Relaxed crystal structures

Pb4Fe3O8Br (P4/mmm), relaxed in r2SCAN+U:
{"group": "P4/mmm", "cell": {"a": 3.933, "c": 15.66}, "sites": [["Pb", "2g", 0, 0, 0.1131], ["Pb", "2g", 0, 0, 0.3704], ["Fe", "1c", 0.5, 0.5, 0], ["Fe", "2h", 0.5, 0.5, 0.2499], ["O", "2f", 0, 0.5, 0], ["O", "2h", 0.5, 0.5, 0.1311], ["O", "4i", 0, 0.5, 0.2811], ["Br", "1d", 0.5, 0.5, 0.5]]}

PbFe2O4 (P6322), relaxed in r2SCAN+U:
{"group": "P6_322", "cell": {"a": 5.353, "c": 8.664}, "sites": [["Pb", "2b", 0, 0, 0.25], ["Fe", "4f", "1/3", "2/3", 0.041], ["O", "2c", "1/3", "2/3", 0.25], ["O", "6g", 0.3154, 0, 0]]}

PbFe2O4 (P63), relaxed in r2SCAN+U:
{"group": "P6_3", "cell": {"a": 5.408, "c": 9.453}, "sites": [["Pb", "2a", 0, 0, 0.175], ["Fe", "2b", "1/3", "2/3", 0.0708], ["Fe", "2b", "1/3", "2/3", 0.4551], ["O", "2b", "1/3", "2/3", 0.2632], ["O", "6c", 0.3382, 0.0063, 0.0236]]}

Pb2Fe2O5 (I-4m2), relaxed in r2SCAN+U:
{"group": "I-4m2", "cell": {"a": 10.262, "c": 5.72}, "sites": [["Pb", "8i", 0.3217, 0, 0.4915], ["Fe", "8g", 0.17, 0.17, 0], ["O", "8i", 0.2114, 0, 0.9344], ["O", "8h", 0.2806, 0.7806, 0.25], ["O", "2c", 0, 0.5, 0.25], ["O", "2d", 0, 0.5, 0.75]]}

Pb2Fe2O5 (I-4m2), relaxed in PBE+U:
{"group": "I-4m2", "cell": {"a": 10.384, "c": 5.763}, "sites": [["Pb", "8i", 0.322, 0, 0.4913], ["Fe", "8g", 0.1696, 0.1696, 0], ["O", "8i", 0.2076, 0, 0.9302], ["O", "8h", 0.2815, 0.7815, 0.25], ["O", "2c", 0, 0.5, 0.25], ["O", "2d", 0, 0.5, 0.75]]}

PbFe2O4 (R-3), relaxed in r2SCAN+U:
{"group": "R-3", "cell": {"a": 5.457, "c": 28.965}, "sites": [["Pb", "6c", 0, 0, 0.125], ["Fe", "6c", 0, 0, 0.2722], ["Fe", "6c", 0, 0, 0.3947], ["O", "6c", 0, 0, 0.3335], ["O", "18f", 0.3549, 0.0003, 0.0861]]}
